Relaxed structures from a DFT study of these cases:
- cleavage on the (110) plane of Si (Fd-3m)
- the (110) surface of Si (Fd-3m)

They can include metastable forms, forms that only their symmetry keeps from distorting, and reference structures, such as a clean host or a free molecule. Many lattices were held, and may come from another functional. Learned potentials proposed many of the starting structures, and made any amorphous part.

A slab (20 Si atoms), relaxed in r2SCAN with the first 4 atoms held:
20
Lattice="3.8467 0 0 0 5.44 0 0 0 29.8" pbc="T T F"
Si 0 0 13.943
Si 1.923 1.36 13.943
Si 1.923 2.72 15.867
Si 0 4.08 15.867
Si 0 0.098 6.465
Si 1.923 1.262 6.465
Si 1.923 2.756 8.194
Si 0 4.044 8.194
Si 0 0.006 10.094
Si 1.923 1.354 10.094
Si 1.923 2.721 12.019
Si 0 4.079 12.019
Si 0 0.001 17.791
Si 1.923 1.359 17.791
Si 1.923 2.726 19.716
Si 0 4.074 19.716
Si 0 0.036 21.616
Si 1.923 1.324 21.616
Si 1.923 2.818 23.345
Si 0 3.982 23.345

A slab (20 Si atoms), relaxed in r2SCAN with the first 6 atoms held:
20
Lattice="3.8467 0 0 0 5.44 0 0 0 31.7" pbc="T T F"
Si 0 0 13.943
Si 1.923 1.36 13.943
Si 1.923 2.72 15.867
Si 0 4.08 15.867
Si 0 0 17.79
Si 1.923 1.36 17.79
Si 0 0.864 7.602
Si 1.923 2.422 7.987
Si 0 4.017 8.087
Si 1.923 1.336 10.12
Si 0 5.398 10.083
Si 1.923 2.718 12.022
Si 0 4.067 12.031
Si 1.923 2.733 19.702
Si 0 4.082 19.712
Si 0 0.024 21.614
Si 1.923 1.402 21.65
Si 1.923 2.783 23.646
Si 0 4.378 23.746
Si 1.923 0.496 24.131

A slab (20 Si atoms), relaxed in r2SCAN with the first 4 atoms held:
20
Lattice="3.8467 0 0 0 5.44 0 0 0 29.8" pbc="T T F"
Si 3.845 0.002 13.943
Si 1.922 1.362 13.943
Si 1.922 2.722 15.866
Si 3.845 4.082 15.866
Si 1.927 1.501 6.061
Si 0.005 0.393 6.766
Si 1.919 2.684 8.121
Si 3.843 4.025 8.193
Si 3.845 0.002 10.105
Si 1.922 1.364 10.08
Si 1.922 2.715 12.012
Si 3.845 4.072 12.028
Si 3.845 0.012 17.781
Si 1.922 1.37 17.797
Si 1.922 2.721 19.729
Si 3.845 4.083 19.705
Si 3.843 0.059 21.616
Si 1.919 1.401 21.689
Si 0.005 3.691 23.043
Si 1.927 2.584 23.748

A slab (80 Si atoms), relaxed in r2SCAN with the first 16 atoms held:
80
Lattice="7.6933 0 0 0 10.88 0 0 0 29.8" pbc="T T F"
Si 3.845 0.002 13.943
Si 7.692 0.002 13.943
Si 1.922 1.362 13.943
Si 5.768 1.362 13.943
Si 3.845 5.442 13.943
Si 7.692 5.442 13.943
Si 1.922 6.802 13.943
Si 5.768 6.802 13.943
Si 1.922 2.722 15.866
Si 5.768 2.722 15.866
Si 3.845 4.082 15.866
Si 7.692 4.082 15.866
Si 1.922 8.162 15.866
Si 5.768 8.162 15.866
Si 3.845 9.522 15.866
Si 7.692 9.522 15.866
Si 1.922 1.501 6.059
Si 5.768 1.501 6.059
Si 1.922 6.941 6.059
Si 5.768 6.941 6.059
Si 3.845 0.395 6.764
Si 7.692 0.395 6.764
Si 3.845 5.835 6.764
Si 7.692 5.835 6.764
Si 1.922 2.685 8.119
Si 5.768 2.685 8.119
Si 1.922 8.125 8.119
Si 5.768 8.125 8.119
Si 3.845 4.027 8.192
Si 7.692 4.027 8.192
Si 3.845 9.467 8.192
Si 7.692 9.467 8.192
Si 3.845 0.003 10.104
Si 7.692 0.003 10.104
Si 1.922 1.365 10.079
Si 5.768 1.365 10.079
Si 3.845 5.443 10.104
Si 7.692 5.443 10.104
Si 1.922 6.805 10.079
Si 5.768 6.805 10.079
Si 1.922 2.715 12.012
Si 5.768 2.715 12.012
Si 3.845 4.073 12.027
Si 7.692 4.073 12.027
Si 1.922 8.155 12.012
Si 5.768 8.155 12.012
Si 3.845 9.513 12.027
Si 7.692 9.513 12.027
Si 3.845 0.01 17.782
Si 7.692 0.01 17.782
Si 1.922 1.369 17.797
Si 5.768 1.369 17.797
Si 3.845 5.45 17.782
Si 7.692 5.45 17.782
Si 1.922 6.809 17.797
Si 5.768 6.809 17.797
Si 1.922 2.718 19.73
Si 5.768 2.718 19.73
Si 3.845 4.081 19.705
Si 7.692 4.081 19.705
Si 1.922 8.158 19.73
Si 5.768 8.158 19.73
Si 3.845 9.521 19.705
Si 7.692 9.521 19.705
Si 3.845 0.057 21.617
Si 7.692 0.057 21.617
Si 3.845 5.497 21.617
Si 7.692 5.497 21.617
Si 1.922 1.399 21.689
Si 5.768 1.399 21.689
Si 1.922 6.839 21.689
Si 5.768 6.839 21.689
Si 3.845 3.689 23.045
Si 7.692 3.689 23.045
Si 3.845 9.129 23.045
Si 7.692 9.129 23.045
Si 1.922 2.583 23.75
Si 5.768 2.583 23.75
Si 1.922 8.023 23.75
Si 5.768 8.023 23.75

A slab (40 Si atoms), relaxed in r2SCAN with the first 8 atoms held:
40
Lattice="3.8467 0 0 0 10.88 0 0 0 29.8" pbc="T T F"
Si 3.845 0.002 13.943
Si 1.922 1.362 13.943
Si 3.845 5.442 13.943
Si 1.922 6.802 13.943
Si 1.922 2.722 15.866
Si 3.845 4.082 15.866
Si 1.922 8.162 15.866
Si 3.845 9.522 15.866
Si 1.918 1.496 6.068
Si 1.938 6.942 6.055
Si 3.841 0.391 6.773
Si 0.017 5.836 6.764
Si 1.923 2.686 8.12
Si 1.913 8.116 8.119
Si 0.001 4.03 8.192
Si 3.838 9.46 8.194
Si 3.846 0.001 10.102
Si 1.923 1.366 10.078
Si 3.844 5.439 10.105
Si 1.92 6.803 10.08
Si 1.921 2.712 12.013
Si 3.844 4.071 12.029
Si 1.922 8.154 12.013
Si 3.846 9.513 12.027
Si 3.845 0.014 17.779
Si 1.921 1.372 17.797
Si 3.845 5.451 17.781
Si 1.922 6.81 17.797
Si 1.921 2.72 19.731
Si 3.844 4.085 19.708
Si 1.922 8.163 19.728
Si 3.845 9.527 19.703
Si 3.842 0.056 21.616
Si 3.844 5.506 21.616
Si 1.918 1.4 21.69
Si 1.92 6.85 21.69
Si 0.004 3.696 23.037
Si 0.002 9.129 23.044
Si 1.927 2.591 23.742
Si 1.925 8.023 23.755

A slab (80 Si atoms), relaxed in r2SCAN with the first 24 atoms held:
80
Lattice="7.6933 0 0 0 10.88 0 0 0 31.7" pbc="T T F"
Si -0.001 0 13.943
Si 3.846 0 13.943
Si 1.923 1.36 13.943
Si 5.769 1.36 13.943
Si -0.001 5.44 13.943
Si 3.846 5.44 13.943
Si 1.923 6.8 13.943
Si 5.769 6.8 13.943
Si 1.923 2.72 15.867
Si 5.769 2.72 15.867
Si -0.001 4.08 15.867
Si 3.846 4.08 15.867
Si 1.923 8.16 15.867
Si 5.769 8.16 15.867
Si -0.001 9.52 15.867
Si 3.846 9.52 15.867
Si -0.001 0 17.79
Si 3.846 0 17.79
Si 1.923 1.36 17.79
Si 5.769 1.36 17.79
Si -0.001 5.44 17.79
Si 3.846 5.44 17.79
Si 1.923 6.8 17.79
Si 5.769 6.8 17.79
Si 4.14 0.651 6.759
Si 3.553 6.091 6.759
Si 1.89 0.76 7.193
Si 5.802 6.2 7.193
Si 7.037 4.135 8.041
Si 0.655 9.575 8.041
Si 5.174 2.558 8.1
Si 1.456 2.87 8.097
Si 2.518 7.998 8.1
Si 6.236 8.31 8.097
Si 3.442 4.186 8.186
Si 4.251 9.626 8.186
Si 7.611 5.408 10.044
Si 0.081 10.848 10.044
Si 5.764 1.338 10.073
Si 1.907 1.424 10.068
Si 1.928 6.778 10.073
Si 5.785 6.864 10.068
Si 3.826 5.431 10.155
Si 3.867 10.871 10.155
Si 1.95 2.738 12.025
Si 5.814 2.703 12.006
Si 0.022 4.087 12.004
Si 3.889 4.07 12.048
Si 1.878 8.143 12.006
Si 5.742 8.178 12.025
Si 3.803 9.51 12.048
Si 7.67 9.527 12.004
Si 1.878 2.703 19.727
Si 5.742 2.738 19.708
Si 3.803 4.07 19.686
Si 7.67 4.087 19.729
Si 5.814 8.143 19.727
Si 1.95 8.178 19.708
Si 0.022 9.527 19.729
Si 3.889 9.51 19.686
Si 3.867 5.431 21.579
Si 3.826 10.871 21.579
Si 1.928 1.338 21.66
Si 5.785 1.424 21.665
Si 0.081 5.408 21.689
Si 5.764 6.778 21.66
Si 1.907 6.864 21.665
Si 7.611 10.848 21.689
Si 4.251 4.186 23.547
Si 3.442 9.626 23.547
Si 2.518 2.558 23.633
Si 6.236 2.87 23.636
Si 5.174 7.998 23.633
Si 1.456 8.31 23.636
Si 0.655 4.135 23.692
Si 7.037 9.575 23.692
Si 5.802 0.76 24.541
Si 1.89 6.2 24.541
Si 3.553 0.651 24.974
Si 4.14 6.091 24.974
